Relaxed crystal structures

RbClO2 (Cmcm), relaxed in r2SCAN:
{"group": "Cmcm", "cell": {"a": 6.347, "b": 6.462, "c": 7.813}, "sites": [["Rb", "4a", 0, 0, 0], ["Cl", "4c", 0, 0.4663, 0.25], ["O", "8g", 0.2012, 0.3242, 0.25]]}

TlClO2 (Cmcm), relaxed in r2SCAN:
{"group": "Cmcm", "cell": {"a": 6.37, "b": 6.357, "c": 7.669}, "sites": [["Tl", "4a", 0, 0, 0], ["Cl", "4c", 0, 0.488, 0.25], ["O", "8g", 0.2006, 0.3434, 0.25]]}

Ba(ClO2)2 (C2/m), relaxed in r2SCAN:
{"group": "C2/m", "cell": {"a": 6.453, "b": 6.773, "c": 6.181, "beta": 115.77}, "sites": [["Ba", "2a", 0, 0, 0], ["Cl", "4i", 0.6845, 0, 0.3421], ["O", "8j", 0.7608, 0.1857, 0.2431]]}

BaBrO2(ClO2) (Cm), relaxed in r2SCAN:
{"group": "Cm", "cell": {"a": 6.454, "b": 6.758, "c": 6.345, "beta": 115.14}, "sites": [["Ba", "2a", 0, 0, 0], ["Cl", "2a", 0.6878, 0, 0.3443], ["O", "4b", 0.7635, 0.1868, 0.2473], ["Br", "2a", 0.3216, 0, 0.6538], ["O", "4b", 0.2254, 0.199, 0.7595]]}

Ca(ClO2)2 (C2), relaxed in r2SCAN:
{"group": "C2", "cell": {"a": 6.824, "b": 6.425, "c": 6.125, "beta": 116.58}, "sites": [["Ca", "2a", 0, 0, 0], ["Cl", "2a", 0, 0.4833, 0], ["O", "4c", 0.1767, 0.3343, -0.0162], ["Cl", "2b", 0, 0.0524, 0.5], ["O", "4c", 0.1395, 0.9152, 0.4086]]}

Sr(ClO2)2 (C2), relaxed in r2SCAN:
{"group": "C2", "cell": {"a": 6.538, "b": 6.533, "c": 5.946, "beta": 116.03}, "sites": [["Sr", "2a", 0, 0, 0], ["Cl", "2b", 0, 0.1316, 0.5], ["Cl", "2b", 0, 0.6278, 0.5], ["O", "4c", 0.1491, 0.7591, 0.7414], ["O", "4c", 0.1522, 0.2579, 0.7414]]}

Ca(ClO2)2 (C2/m), relaxed in r2SCAN:
{"group": "C2/m", "cell": {"a": 5.988, "b": 5.99, "c": 6.387, "beta": 115.34}, "sites": [["Ca", "2a", 0, 0, 0], ["Cl", "4i", 0.686, 0, 0.3164], ["O", "8j", 0.776, 0.2075, 0.2213]]}

Ba(ClO2)2 (C2), relaxed in r2SCAN:
{"group": "C2", "cell": {"a": 6.897, "b": 6.79, "c": 6.24, "beta": 117.62}, "sites": [["Ba", "2a", 0, 0, 0], ["Cl", "2b", 0, 0.1326, 0.5], ["Cl", "2b", 0, 0.6303, 0.5], ["O", "4c", 0.1386, 0.7577, 0.7342], ["O", "4c", 0.1479, 0.2565, 0.7313]]}

Ca(ClO2)2 (C2), relaxed in r2SCAN:
{"group": "C2", "cell": {"a": 10.59, "b": 6.947, "c": 3.602, "beta": 101.71}, "sites": [["Ca", "2a", 0, 0, 0], ["Cl", "4c", 0.2211, 0.6998, 0.5855], ["O", "4c", 0.1315, 0.8833, 0.5929], ["O", "4c", 0.3604, 0.7516, 0.7943]]}

Mg(ClO2)2 (C2), relaxed in r2SCAN:
{"group": "C2", "cell": {"a": 9.789, "b": 6.901, "c": 3.261, "beta": 101.75}, "sites": [["Mg", "2a", 0, 0, 0], ["Cl", "4c", 0.2143, 0.6912, 0.6137], ["O", "4c", 0.1312, 0.8904, 0.6132], ["O", "4c", 0.3666, 0.73, 0.8499]]}
